Relaxed surfaces of FeSb8F64B7 (Pm)

Miller indices refer to the conventional cell with roughly a = 11.4 Å, b = 13.1 Å, c = 7.3 Å, beta = 113.0°. A slab's termination, or an adsorbate's site, needn't be the most stable one. Unless it was free, the lattice is the bulk crystal's, which may come from another functional.

A (110) slab (14 B, 128 F, 2 Fe and 16 Sb atoms, net moment 10 μB), relaxed in r2SCAN+rVV10 with the first 76 atoms held:
160
Lattice="7.3885 0 0 2.9816 16.8204 0 0 0 30.6094" pbc="T T F"
F 6.84 12.632 11.413
F 2.34 6.722 11.57
F 7.494 15.172 11.578
F 3.707 2.076 12.063
F 8.813 10.451 12.112
F 9.373 13.296 12.235
F 4.176 5.006 12.383
F 5.649 0.876 12.543
F 3.461 9.371 12.5
F 6.587 3.347 12.581
Sb 2.143 5.226 12.656
F 4.325 11.879 12.681
Sb 7.521 13.723 12.763
F 3.228 15.674 12.816
B 4.245 1.311 13
F 5.293 6.97 12.974
B 2.03 9.705 13.008
F 6.145 9.893 13.015
F 1.046 1.475 13.086
Fe 3.694 13.993 13.098
F 5.668 14.16 13.304
F 7.938 5.809 13.377
F 3.595 0.288 13.517
B 4.707 5.911 13.504
F 8.875 8.627 13.534
Sb 6.823 1.98 13.823
F 2.34 3.85 13.89
Sb 4.595 10.397 13.859
F 7.494 12.26 13.93
F 3.298 6.304 13.991
F 4.788 2.197 14.136
F 8.18 14.817 14.117
F 2.582 10.6 14.155
F 5.293 5.171 14.428
F 3.228 13.365 14.681
F 4.46 8.88 14.919
F 6.698 0.528 14.973
F 7.243 3.152 15.187
F 5.102 11.487 15.247
F 6.88 7.413 15.362
F 4.681 15.833 15.375
F 7.497 10.018 15.644
F 2.268 1.637 15.683
F 1.487 5.37 16.165
F 6.576 13.748 16.231
F 1.959 8.308 16.47
F 7.106 16.752 16.512
F 8.631 12.672 16.601
F 3.461 4.202 16.675
F 4.46 6.671 16.703
Sb 2.079 0.148 16.781
Sb 7.316 8.539 16.756
F 9.68 15.122 16.772
F 5.236 1.898 17.109
B 2.03 4.629 17.109
F 3.088 10.269 17.058
B 7.226 13.028 17.123
F 6.145 4.596 17.294
F 4.028 13.077 17.301
F 0.509 0.754 17.531
F 5.73 9.129 17.487
B 4.653 0.83 17.624
F 1.424 3.597 17.649
B 2.497 9.218 17.597
F 6.689 11.951 17.674
Sb 9.805 13.692 17.949
Sb 4.595 5.315 17.964
F 7.497 7.14 17.969
F 5.249 15.583 18.006
F 3.236 1.225 18.114
F 8.481 9.608 18.079
F 2.582 5.562 18.225
F 7.77 13.952 18.228
F 3.088 8.47 18.511
F 5.236 0.101 18.56
F 2.18 12.191 19.025
F 3.928 0.914 6.988
F 1.661 9.318 7.082
F 4.634 3.477 7.416
F 2.367 11.888 7.455
F 8.893 15.491 7.915
F 3.65 7.107 7.995
F 6.369 1.668 8.246
F 4.109 10.103 8.318
F 1.535 -0.001 8.445
F 5.67 6.012 8.42
Sb 4.339 1.966 8.451
F 6.665 8.463 8.542
Sb 2.066 10.399 8.522
F 3.492 14.369 8.464
F 7.487 3.618 8.891
B 4.261 6.385 8.913
F 5.229 12.056 8.936
B 9.448 14.798 8.887
F 8.397 6.456 9
F 2.717 2.551 9.104
F 6.159 14.745 9.071
F 7.843 11.008 9.175
B 6.892 2.558 9.399
B 4.633 10.996 9.442
F 3.693 5.319 9.452
F 8.85 13.771 9.452
F 4.421 0.515 9.614
F 2.172 8.98 9.72
Sb 4.621 15.496 9.743
Sb 6.83 7.066 9.76
F 5.475 2.938 9.87
F 3.208 11.401 9.916
F 4.794 7.303 10.029
F 9.988 15.76 9.973
F 7.472 1.789 10.304
F 5.199 10.253 10.377
F 6.636 5.571 10.846
F 4.332 14.042 10.945
F 5.111 16.637 11.093
F 7.262 8.178 11.163
F 1.709 4.107 11.257
F 4.321 3.842 19.146
F 5.107 6.445 19.316
F 2.837 14.787 19.374
F 4.666 10.752 19.508
F 6.843 2.46 19.609
F 7.533 4.981 19.791
F 5.306 13.357 19.791
F 1.427 0.299 20.314
F 6.711 8.74 20.264
F 1.987 3.076 20.484
F 7.139 11.645 20.638
F 6.426 16.019 20.731
F 8.65 7.538 20.766
F 4.36 1.683 20.946
F 2.262 9.967 20.902
Sb 5.103 11.878 20.902
Sb 7.517 3.533 20.979
F 3.228 5.477 21.021
B 7.237 7.969 21.208
F 8.226 13.647 21.164
B 4.994 16.375 21.227
Fe 3.692 3.796 21.32
F 9.118 16.485 21.3
F 5.668 4.009 21.496
F 4.054 8.066 21.471
F 3.521 12.498 21.621
F 6.58 6.941 21.701
B 7.667 12.589 21.732
F 4.428 15.314 21.756
Sb 4.578 0.186 22.119
F 7.433 2.067 22.139
Sb 2.408 8.572 22.132
F 5.272 10.515 22.15
F 6.254 12.97 22.218
F 8.176 4.604 22.345
F 2.564 0.453 22.371
F 7.755 8.85 22.351
F 8.282 11.899 22.669
F 3.323 3.236 22.944
F 2.177 7.105 23.231
F 7.348 15.497 23.17
F 5.105 1.241 23.529
F 2.8 9.711 23.533

A (110) slab (14 B, 128 F, 2 Fe and 16 Sb atoms, net moment 10 μB), relaxed in r2SCAN+rVV10 with the first 77 atoms held:
160
Lattice="7.3885 0 0 2.9816 16.8204 0 0 0 30.6189" pbc="T T F"
F 4.515 3.376 11.519
F 2.268 11.815 11.558
F 8.875 15.548 12.04
F 3.595 7.106 12.105
F 6.366 1.665 12.345
F 4.125 10.11 12.387
F 5.649 6.03 12.476
F 3.461 14.38 12.55
F 1.478 0.029 12.578
Sb 4.334 1.896 12.631
F 6.698 8.479 12.647
Sb 2.079 10.327 12.655
F 7.495 3.626 12.932
B 4.245 6.386 12.998
F 5.236 12.076 12.983
B 9.419 14.807 12.983
F 8.435 6.435 13.176
F 6.145 14.774 13.169
F 2.749 2.487 13.362
F 7.898 10.932 13.405
B 6.904 2.576 13.472
F 3.707 5.308 13.549
B 4.653 11.008 13.499
F 8.813 13.775 13.524
F 4.515 0.498 13.843
Sb 6.823 7.05 13.824
Sb 4.595 15.493 13.839
F 2.268 8.941 13.88
F 5.499 2.965 13.954
F 3.236 11.404 13.989
F 4.788 7.31 14.102
F 9.97 15.74 14.099
F 7.495 1.828 14.386
F 5.236 10.279 14.435
F 6.587 5.548 14.9
F 4.325 14.03 15.04
F 5.102 16.622 15.196
F 7.243 8.137 15.257
F 1.697 4.103 15.362
F 6.84 12.632 15.51
F 2.34 6.722 15.667
F 7.494 15.172 15.675
F 3.707 2.076 16.159
F 8.813 10.451 16.209
F 9.373 13.296 16.331
F 4.176 5.006 16.48
F 5.649 0.876 16.64
F 3.461 9.371 16.596
F 6.587 3.347 16.678
Sb 2.143 5.226 16.753
F 4.325 11.879 16.778
Sb 7.521 13.723 16.86
F 3.228 15.674 16.913
B 4.245 1.311 17.097
F 5.293 6.97 17.071
B 2.03 9.705 17.105
F 6.145 9.893 17.112
F 1.046 1.475 17.183
Fe 3.694 13.993 17.195
F 5.668 14.16 17.401
F 7.938 5.809 17.474
F 3.595 0.288 17.614
B 4.707 5.911 17.601
F 8.875 8.627 17.631
Sb 6.823 1.98 17.92
F 2.34 3.85 17.987
Sb 4.595 10.397 17.955
F 7.494 12.26 18.027
F 3.298 6.304 18.087
F 4.788 2.197 18.233
F 8.18 14.817 18.214
F 2.582 10.6 18.252
F 5.293 5.171 18.525
F 3.228 13.365 18.778
F 4.46 8.88 19.016
F 6.698 0.528 19.07
F 7.243 3.152 19.284
F 9.126 14.367 7.012
F 3.967 6.012 7.173
F 6.836 0.133 7.366
F 4.632 8.556 7.371
F 3.721 12.245 7.916
F 5.833 3.814 7.997
F 6.46 6.657 8.139
F 4.189 15.19 8.233
F 0.502 2.775 8.374
F 5.672 11.061 8.406
F 6.62 13.535 8.437
Sb 9.541 15.462 8.438
Sb 4.573 7.115 8.547
F 1.344 5.297 8.606
F 7.753 9 8.557
F 2.324 0.327 8.843
F 3.147 3.296 8.833
B 6.452 3.084 8.893
B 4.263 11.49 8.854
F 8.437 11.644 8.933
F 2.685 7.545 8.989
Fe 8.103 7.368 9.09
F 7.92 16.061 9.082
F 5.928 1.99 9.408
F 3.618 10.462 9.372
B 4.705 16.093 9.362
Sb 1.627 3.779 9.745
F 4.464 5.663 9.727
Sb 6.837 12.17 9.685
F 9.656 14.071 9.665
F 3.284 16.496 9.822
F 5.2 8.188 9.937
F 6.997 3.974 10.041
F 4.803 12.382 9.992
F 5.27 15.35 10.297
F 7.624 6.77 10.67
F 1.51 2.251 10.787
F 6.721 10.706 10.823
F 2.135 4.863 11.136
F 7.251 13.334 11.056
F 3.909 0.776 11.227
F 1.712 9.191 11.239
F 5.097 11.495 19.338
F 6.857 7.385 19.504
F 4.662 15.815 19.466
F 2.254 1.61 19.748
F 7.463 9.985 19.719
F 1.488 5.407 20.264
F 6.582 13.775 20.303
F 1.925 8.298 20.609
F 7.088 16.727 20.602
F 3.469 4.251 20.736
F 8.631 12.689 20.708
Sb 2.071 0.135 20.867
F 4.519 6.667 20.938
Sb 7.278 8.54 20.878
F 9.734 15.096 20.954
F 5.208 1.898 21.145
F 3.032 10.295 21.109
B 2.049 4.651 21.192
B 7.213 13.051 21.209
F 6.221 4.648 21.499
F 4.025 13.031 21.534
F 0.513 0.771 21.622
F 5.706 9.179 21.603
B 4.637 0.843 21.704
F 1.441 3.602 21.706
B 2.458 9.256 21.695
F 6.661 11.976 21.742
Sb 4.601 5.248 22.142
F 7.441 7.189 22.143
Sb 9.779 13.651 22.12
F 5.211 15.585 22.11
F 3.227 1.226 22.183
F 8.437 9.649 22.166
F 2.568 5.552 22.33
F 7.74 13.968 22.32
F 5.245 0.14 22.637
F 3.065 8.568 22.64
F 4.3 3.757 23.204
F 9.451 12.142 23.154
F 5.008 6.334 23.579
F 2.781 14.7 23.59

A (100) slab (7 B, 64 F, 1 Fe and 8 Sb atoms, net moment 5 μB), relaxed in r2SCAN+rVV10 with the first 29 atoms held:
80
Lattice="7.3885 0 0 0 13.0844 0 0 0 24.0988" pbc="T T F"
Sb 4.54 0 10.08
F 4.512 1.872 10.069
F 4.512 11.213 10.069
Fe 0.712 0 10.51
F 2.12 3.301 10.607
F 2.12 9.784 10.607
F 2.686 0 10.776
F 2.749 6.542 10.868
B 6.904 6.542 11.009
F 0.107 5.386 11.25
F 0.107 7.698 11.25
F 0.247 1.484 11.347
F 0.247 11.6 11.347
F 5.499 6.542 11.629
F 5.198 0 11.821
F 5.649 3.229 12.405
F 5.649 9.855 12.405
F 3.595 2.16 12.793
F 3.707 4.465 12.786
F 3.707 8.62 12.786
F 3.595 10.925 12.793
B 4.245 3.28 13.035
B 4.245 9.804 13.035
F 1.046 3.354 13.204
F 1.046 9.73 13.204
F 1.7 0 13.438
F 1.697 6.542 13.44
F 6.587 5.127 13.988
F 6.587 7.957 13.988
F 0.486 3.191 7.136
F 0.486 9.894 7.136
F 5.905 4.433 7.425
F 5.905 8.651 7.425
F 5.828 2.13 7.507
F 5.828 10.954 7.507
B 6.438 3.27 7.734
B 6.438 9.814 7.734
F 3.131 3.092 7.828
F 3.131 9.992 7.828
F 3.913 6.542 8.131
F 3.86 0 8.342
F 1.504 5.107 8.672
F 1.504 7.977 8.672
Sb 1.607 3.264 8.848
Sb 1.607 9.82 8.848
F 1.334 1.376 8.86
F 1.334 11.708 8.86
F 6.979 3.316 9.186
F 6.979 9.768 9.186
F 6.389 0 9.401
F 6.365 6.542 9.56
Sb 4.335 6.542 9.93
F 4.509 4.691 9.976
F 4.509 8.394 9.976
F 6.703 1.432 14.073
Sb 6.826 3.283 14.107
Sb 6.826 9.801 14.107
F 6.703 11.652 14.073
F 4.788 3.256 14.471
F 4.788 9.828 14.471
F 4.138 0 14.879
F 4.17 6.542 14.886
Sb 2.108 0 15.24
Sb 2.143 6.542 15.231
F 2.267 1.848 15.321
F 2.318 4.696 15.325
F 2.318 8.388 15.325
F 2.267 11.236 15.321
F 7.235 3.337 15.905
F 7.235 9.747 15.905
F 0.551 0 16.233
F 0.561 6.542 16.185
B 4.679 0 16.322
B 4.7 6.542 16.34
F 5.264 1.153 16.58
F 5.283 5.389 16.597
F 5.283 7.695 16.597
F 5.264 11.931 16.58
F 3.264 0 16.944
F 3.283 6.542 16.95

A (010) slab (7 B, 64 F, 1 Fe and 8 Sb atoms, net moment 5 μB), relaxed in r2SCAN+rVV10 with the first 32 atoms held:
80
Lattice="7.3885 0 0 2.9816 10.57 0 0 0 27.799" pbc="T T F"
F 3.409 0.019 12.267
Sb 1.558 0.698 12.267
Fe 5.119 1.128 12.267
F 7.093 1.394 12.267
F 2.217 2.439 12.267
F 6.106 4.056 12.267
F 8.532 5.518 12.267
Sb 6.486 5.863 12.267
F 4.916 6.827 12.267
B 9.06 6.947 12.267
F 7.643 7.577 12.267
F 3.859 9.532 12.267
F 2.255 7.218 13.422
F 3.716 4.695 13.698
F 8.732 10.045 13.65
F 4.654 1.965 13.751
F 1.531 0.687 14.139
F 6.675 5.945 14.115
F 8.002 3.411 14.427
F 5.831 8.706 14.404
F 3.164 9.057 15.404
F 2.668 3.024 15.497
B 1.263 3.653 15.547
F 1.807 5.093 15.523
F 7.868 8.328 15.487
B 6.437 8.934 15.547
Sb 9.002 10.03 15.543
F 6.527 1.225 15.568
F 5.453 3.823 15.621
Sb 3.841 4.713 15.55
F 4.262 6.511 15.605
F 6.989 10.388 15.571
F 3.457 4.507 7.116
F 8.799 9.776 7.155
F 8.063 3.364 7.889
F 5.861 8.605 7.897
F 5.427 3.832 8.81
F 4.215 6.482 8.792
F 6.515 1.173 8.885
Sb 3.796 4.686 8.93
Sb 8.975 9.982 8.984
F 6.967 10.355 8.993
F 2.634 3.004 9.11
B 1.219 3.632 9.056
F 1.766 5.075 9.059
F 7.842 8.289 9.125
B 6.407 8.898 9.051
F 3.157 9.038 9.124
F 7.973 3.407 10.191
F 5.81 8.701 10.205
F 1.525 0.687 10.394
F 6.668 5.948 10.417
F 4.676 1.968 10.777
F 3.77 4.73 10.787
F 8.747 10.052 10.881
F 2.257 7.217 11.113
F 8.113 3.403 16.731
F 5.893 8.664 16.716
F 1.444 0.544 17.02
F 6.712 5.937 16.988
F 3.609 4.611 17.397
F 8.871 9.901 17.392
F 4.489 1.863 17.554
F 2.299 7.191 17.601
B 3.92 1.659 18.731
F 2.505 2.27 18.724
F 3.391 0.203 18.782
F 6.115 4.057 18.846
F 8.598 5.489 18.777
Sb 6.569 5.845 18.84
B 9.133 6.936 18.775
F 7.717 7.56 18.804
Sb 1.363 0.56 18.879
F 7.144 1.466 18.917
F 4.967 6.76 18.881
F 3.904 9.342 18.99
F 4.52 1.947 19.862
F 2.356 7.181 19.911
F 1.652 0.739 20.699
F 6.812 5.926 20.674

A (120) slab (14 B, 128 F, 2 Fe and 16 Sb atoms, net moment 10 μB), relaxed in r2SCAN+rVV10 with the first 79 atoms held:
160
Lattice="7.3885 0 0 -1.4254 24.8615 0 0 0 28.6319" pbc="T T F"
Sb 6.823 7.837 11.614
Sb 2.416 20.255 11.634
F 0.247 4.554 11.698
F 4.788 8.145 11.837
F 0.381 20.592 11.811
F 6.391 2.117 11.935
F 3.595 6.139 11.884
F 3.088 16.729 11.925
F 1.959 14.684 12.019
F -0.7 18.52 11.95
Sb -0.073 14.997 12.213
Sb 4.54 2.695 12.292
Fe 0.712 3.061 12.519
F -0.145 9.394 12.514
F 2.836 21.755 12.627
F 2.686 3.287 12.659
F 1.487 11.811 12.703
F 5.73 15.796 12.707
F 1.343 0.927 12.825
F 4.46 13.217 12.781
B 2.497 15.916 12.782
F 4.406 24.253 12.761
F 1.092 16.443 13.108
F 2.18 19.194 13.146
F 5.198 4.175 13.209
F 6.698 6.847 13.179
F 2.268 8.129 13.483
F 5.322 20.555 13.482
F -0.946 23.362 13.483
F 3.461 10.878 13.57
B 2.03 11.424 13.838
F 0.108 14.078 13.819
F 1.738 24.026 13.797
F 4.512 1.701 13.878
F 3.088 15.512 13.892
B 5.012 23.846 13.853
F 6.145 11.454 14.024
F 1.7 5.55 14.06
F 4.678 17.983 14.061
F 0.247 2.991 14.221
Sb 4.595 12.354 14.419
Sb 0.188 24.78 14.426
F 6.989 0.208 14.639
F 2.582 12.674 14.583
F 5.236 8.846 14.742
F 1.424 10.628 14.69
F 0.887 21.254 14.725
F 4.468 23.002 14.705
F 4.125 6.794 14.829
F -0.231 19.204 14.817
Sb 2.079 7.087 15.011
Sb 5.125 19.503 15.002
F 5.102 13.868 15.326
F 2.12 1.406 15.377
F 0.509 7.907 15.518
F -0.7 16.334 15.483
F 3.531 20.291 15.49
F 3.595 3.866 15.557
F 6.698 5.341 15.613
B 4.653 8.009 15.582
F 2.18 17.704 15.553
B 0.3 20.43 15.575
F 3.236 8.544 15.913
F -1.109 20.961 15.905
F 0.053 23.699 15.929
F 4.325 11.371 16.036
F 4.515 0.151 16.237
F 5.649 2.973 16.262
F 0.105 12.658 16.258
F 1.242 15.36 16.333
B 4.245 3.481 16.637
F 2.268 6.184 16.625
B -0.162 15.922 16.621
F 4.028 16.105 16.648
F 5.322 18.612 16.622
F 5.236 7.631 16.706
F 0.887 20.037 16.692
F 1.046 3.587 16.789
F 2.473 22.461 16.833
F 1.441 4.092 7.143
F 5.862 2.641 7.176
F 2.413 11.548 7.863
F 5.359 24.031 7.893
F 0.483 1.794 8.052
B 6.437 2.332 8.313
F 3.175 2.43 8.441
F 1.718 8.99 8.396
F 4.661 21.482 8.395
Sb 1.607 3.317 8.814
F 6.978 3.625 8.992
F 5.859 1.568 9.216
F 5.311 12.232 9.23
F 0.828 24.691 9.234
F 4.181 10.183 9.267
F -0.287 22.64 9.307
Sb 2.151 10.5 9.368
Sb 5.057 22.981 9.394
F 2.118 4.874 9.648
F 0.543 11.3 9.794
F 3.443 23.773 9.799
F 3.71 7.336 9.918
F 6.601 8.703 9.981
B 4.696 11.411 10.05
F -0.791 19.721 9.981
F 2.274 21.193 10.034
B 0.233 23.86 10.067
F 3.274 11.94 10.336
F -1.192 24.395 10.377
F 1.366 2.393 10.467
F 4.506 3.665 10.689
F 0.13 16.024 10.68
F 1.25 18.842 10.702
F 5.651 6.37 10.775
F 2.263 9.595 10.988
F 5.155 22.05 11.001
B 4.244 6.935 11.059
F 1.029 7.088 11.068
B -0.159 19.351 11.076
F 3.989 19.432 11.135
F 5.242 11 11.182
F 0.802 23.477 11.196
F -0.525 13.481 11.261
F 3.863 1.215 11.38
F -0.559 10.217 16.928
Sb 6.82 4.375 17.199
Sb 2.414 16.821 17.183
F 3.223 13.544 17.259
F 0.079 0.913 17.389
F 4.789 4.729 17.364
F -0.816 15.135 17.447
F 0.381 17.141 17.389
F 3.703 2.659 17.517
F 1.971 11.102 17.534
F 4.97 23.702 17.547
Sb 2.941 23.978 17.778
Sb 0.112 11.687 17.86
Fe 3.68 12.052 18.09
F 2.859 18.38 18.073
F -0.132 5.868 18.196
F 5.657 12.312 18.2
B 6.923 0.103 18.285
F 1.407 8.428 18.263
F 1.343 24.751 18.287
F 4.353 9.939 18.425
F 5.516 0.598 18.636
F 6.557 3.327 18.71
F 2.266 15.846 18.746
F 0.781 13.151 18.788
F 3.434 7.52 18.983
B 2.001 7.997 19.354
F 6.12 8.134 19.399
F 0.031 10.691 19.442
F 3.175 23.08 19.379
F -1.254 24.607 19.375
F 3.312 12.043 19.81
Sb 4.561 8.89 20.01
F 1.449 7.144 20.183
F 2.551 9.212 20.167
F 5.08 10.325 21.033
F 4.363 7.748 21.451

A (11-1) slab (14 B, 128 F, 2 Fe and 16 Sb atoms, net moment 10 μB), relaxed in r2SCAN+rVV10 with the first 82 atoms held:
160
Lattice="10.9824 0 0 -2.0059 14.8919 0 0 0 29.9564" pbc="T T F"
F 9.576 8.46 11.669
F 7.864 4.348 12.104
F 1.261 11.813 12.07
F -0.95 13.396 12.052
F 5.412 5.932 12.154
F 3.023 2.9 12.347
F 1.091 4.216 12.347
F 7.559 10.381 12.286
F 5.621 11.686 12.302
B 7.14 11.629 12.409
B 2.631 4.157 12.457
F 10.151 0.293 12.609
F 3.634 7.825 12.645
F 7.549 1.795 12.935
F 1.077 9.237 12.889
F 7.423 7.449 13.109
Sb 1.115 0.041 13.188
F 2.951 0.059 13.208
Sb 5.579 7.457 13.209
F 9.94 6.002 13.445
F 7.559 12.41 13.389
F 3.45 13.554 13.388
F 3.023 4.932 13.451
F -0.76 10.959 13.641
F 5.562 3.469 13.722
Sb 7.404 3.496 13.673
Sb 1.095 10.871 13.803
F 2.949 10.794 13.945
F 0.954 1.709 13.986
F 5.528 9.139 13.991
F 9.369 3.187 14.24
B -0.637 6.815 14.399
B 3.859 14.271 14.415
F 0.913 6.728 14.506
F -1.021 8.068 14.486
F 5.392 14.187 14.52
F 5.479 0.635 14.586
F 7.549 5.04 14.698
F 5.159 6.539 14.75
F 1.077 12.526 14.676
F -1.406 13.973 14.665
F 3.373 2.652 15.224
F 7.905 10.122 15.181
F 0.954 4.204 15.342
F 3.155 8.308 15.41
F 5.528 11.654 15.358
F 9.553 1.206 15.464
F 7.618 2.516 15.475
F 0.944 9.932 15.531
B 9.15 2.459 15.581
F 3.634 13.5 15.729
F 10.151 6.131 15.782
F 3.01 0.102 16.044
F 7.534 7.576 15.996
Sb 1.115 5.782 16.308
F 2.951 5.755 16.303
Sb 5.579 13.226 16.344
F 7.423 13.314 16.297
F -1.021 11.822 16.527
F 9.553 3.238 16.568
F 5.479 4.286 16.57
Fe 2.476 9.29 16.712
Sb 7.404 9.275 16.738
F 1.056 1.77 16.848
Sb 2.899 1.802 16.789
F 5.562 9.216 16.848
F 3.155 10.916 16.827
F 1.056 7.57 16.979
F 7.418 0.049 17.051
F 9.367 8.966 17.307
F 4.852 1.487 17.369
B 5.865 5.111 17.531
B -0.637 12.577 17.531
F 5.456 6.364 17.573
F 7.398 5.07 17.658
F 0.913 12.534 17.662
F -1.043 13.82 17.693
F 3.01 3.352 17.81
F 7.534 10.823 17.76
F 0.6 5.064 17.917
F 5.159 12.433 17.953
F 1.056 10.001 18.3
F 3.326 2.067 7.239
F 7.776 9.641 7.259
B 3.812 2.798 8.221
F -1.13 10.115 8.249
B 8.325 10.336 8.225
F 5.343 2.66 8.274
F 3.486 4.072 8.356
F 8.081 11.621 8.4
F 1.328 5.933 8.9
F 5.789 13.412 8.873
F 0.769 11.963 8.995
F 5.436 0.152 9.134
F 9.937 7.628 9.116
F 3.609 2.067 9.562
F 8.136 9.592 9.582
F 1.073 3.398 9.826
F 5.56 10.89 9.772
F 7.408 1.77 9.967
F 0.931 9.301 10.006
Sb 5.564 1.729 10.108
Sb -0.905 9.205 10.073
F 10.004 0.291 10.272
F 3.454 7.707 10.318
F 0.904 14.373 10.444
Sb 0.894 5.122 10.5
F 10.033 5.059 10.492
F 3.518 12.522 10.512
Sb 5.371 12.598 10.474
Fe 0.465 12.676 10.565
F -0.973 11.012 10.743
F 5.484 3.446 10.807
F 7.346 12.366 11.05
F 2.842 4.883 11.114
B 10.343 1.064 11.285
B 3.851 8.505 11.297
F 3.449 9.767 11.336
F 0.911 1.046 11.423
F 9.911 2.298 11.414
F 0.945 6.725 11.446
F 5.385 8.466 11.403
F 5.459 14.185 11.435
F 5.128 0.92 11.706
F 3.249 8.414 18.242
F 9.849 0.954 18.367
F 9.529 6.956 18.492
F 7.61 8.288 18.53
F 3.084 0.812 18.58
F 7.483 2.587 18.559
F 3.007 14.377 18.564
B 4.628 0.741 18.705
B 9.134 8.206 18.653
F -0.839 11.784 18.835
F 5.636 4.436 18.891
F 3.093 5.897 19.082
F 7.504 13.306 19.186
Sb 7.578 4.179 19.528
F 9.423 4.187 19.503
Sb 1.108 11.527 19.456
F 2.94 11.631 19.461
F 9.549 8.957 19.648
F 5.021 1.489 19.711
F 1.193 7.578 19.737
Sb 9.38 0.107 19.941
F 7.535 0.037 20.014
Sb 3.043 7.502 20.065
F 4.912 7.562 20.118
F 7.433 5.903 20.182
F 0.905 13.208 20.218
F -1.646 14.694 20.487
F 2.944 9.266 20.717
F 9.483 1.668 20.937
F 0.535 10.595 20.926
F 7.08 3.378 21.113
F -1.516 12.634 21.603
F 2.874 6.68 21.725
F 7.594 14.026 21.736
B -1.846 13.895 21.801
F -1.38 14.589 22.813

A (10-1) slab (14 B, 128 F, 2 Fe and 16 Sb atoms, net moment 10 μB), relaxed in r2SCAN+rVV10 with the first 71 atoms held:
160
Lattice="10.9824 0 0 0 13.0844 0 0 0 29.8342" pbc="T T F"
B 3.859 3.28 11.597
B 3.859 9.804 11.597
F 5.392 3.256 11.729
F 5.392 9.829 11.729
F 9.576 3.137 11.959
F 9.576 9.947 11.959
F 10.222 0 12.499
Sb 0.893 6.542 12.526
F 10.032 6.542 12.593
Sb 1.095 0 12.683
F 1.077 1.872 12.659
F 1.004 4.693 12.683
F 1.004 8.392 12.683
F 1.077 11.213 12.659
F 2.949 0 12.844
F 3.634 3.229 13.12
F 3.634 9.855 13.12
F 2.847 6.542 13.186
F 5.412 5.127 13.592
F 5.412 7.957 13.592
F 5.528 1.431 13.675
F 7.423 3.337 13.707
F 7.423 9.747 13.707
F 5.528 11.653 13.675
Sb 5.579 3.283 13.79
Sb 5.579 9.801 13.79
F 7.905 0 14.251
F 7.864 6.542 14.304
F 0.944 0 14.649
F 9.962 2.137 14.621
F 1.091 6.542 14.581
F 9.962 10.948 14.621
F 9.94 4.449 14.693
B 2.631 6.542 14.706
F 9.94 8.636 14.693
B 10.346 3.279 15.143
B 10.346 9.805 15.143
F 3.023 5.386 15.21
F 3.023 7.698 15.21
F 3.155 1.484 15.318
F 0.913 3.304 15.279
F 0.913 9.78 15.279
F 3.155 11.6 15.318
F 5.159 3.354 15.583
F 5.159 9.73 15.583
Fe 2.476 0 15.993
Sb 7.404 0 16.024
F 5.562 0 16.149
F 5.562 6.542 16.146
Sb 7.404 6.542 16.09
F 7.534 1.848 16.183
F 7.534 11.237 16.183
F 7.549 4.696 16.254
F 7.549 8.388 16.254
F 9.367 0 16.671
F 10.151 3.22 16.684
F 9.369 6.542 16.735
F 10.151 9.864 16.684
F 1.056 1.383 17.049
F 1.056 11.701 17.049
F 0.954 5.122 17.218
F 0.954 7.962 17.218
Sb 1.115 3.275 17.313
F 2.951 3.301 17.322
Sb 1.115 9.809 17.313
F 2.951 9.784 17.322
F 3.267 0 17.821
F 3.373 6.542 17.856
F 7.627 0 18.086
F 7.618 6.542 18.141
B 9.146 0 18.207
F 5.704 0 7.118
F 5.784 6.542 7.151
F 7.992 2.022 7.545
F 7.831 4.322 7.54
F 7.831 8.762 7.54
F 7.992 11.063 7.545
F 0.822 1.401 7.984
B 8.305 3.204 8.041
B 8.305 9.88 8.041
F 0.822 11.683 7.984
F 9.844 3.305 8.164
F 9.844 9.78 8.164
Sb 5.328 0 8.926
F 3.509 6.542 8.936
Sb 5.354 6.542 8.948
Fe 0.473 0 8.979
F 3.471 0 8.95
F 5.465 1.843 9.075
F 5.488 4.697 9.115
F 5.488 8.387 9.115
F 5.465 11.241 9.075
F 7.286 0 9.537
F 8.118 3.18 9.578
F 7.317 6.542 9.569
F 8.118 9.904 9.578
F 10.001 1.348 9.924
F 10.001 11.736 9.924
F 0.921 3.212 10.119
F 9.948 5.102 10.081
F 9.948 7.982 10.081
F 0.921 9.872 10.119
Sb 10.066 3.259 10.201
Sb 10.066 9.825 10.201
F 1.327 0 10.689
F 1.353 6.542 10.736
F 5.562 0 10.984
F 3.447 2.161 11.022
F 5.582 6.542 11
F 3.447 10.923 11.022
B 7.078 0 11.107
F 3.467 4.458 11.13
B 7.11 6.542 11.115
F 3.467 8.627 11.13
F 7.513 1.156 11.566
F 7.527 5.385 11.592
F 7.527 7.7 11.592
F 7.513 11.929 11.566
F 5.49 2.167 18.119
F 5.49 10.917 18.119
F 5.486 4.467 18.26
B 9.142 6.542 18.279
F 5.486 8.617 18.26
F 9.561 1.156 18.689
B 5.865 3.279 18.719
B 5.865 9.805 18.719
F 9.561 11.928 18.689
F 9.546 5.387 18.769
F 9.546 7.698 18.769
F 7.415 3.276 18.856
F 7.415 9.808 18.856
F 0.537 3.161 19.048
F 0.537 9.924 19.048
F 1.168 0 19.462
Sb 2.904 6.542 19.646
F 2.998 1.875 19.663
F 1.056 6.542 19.73
F 2.998 11.209 19.663
Sb 3.011 0 19.841
F 2.988 4.694 19.781
F 2.988 8.391 19.781
F 4.879 0 19.955
F 5.627 3.21 20.213
F 5.627 9.875 20.213
F 4.852 6.542 20.295
F 7.498 1.405 20.719
F 7.413 5.088 20.75
F 7.413 7.997 20.75
F 7.498 11.679 20.719
Sb 7.583 3.244 20.916
F 9.428 3.3 20.949
Sb 7.583 9.841 20.916
F 9.428 9.784 20.949
F 2.771 0 21.688
F 3.096 6.542 21.692
B 4.637 6.542 21.829
F 5.03 5.39 22.331
F 5.03 7.694 22.331
F 7.091 3.22 22.693
F 7.091 9.864 22.693
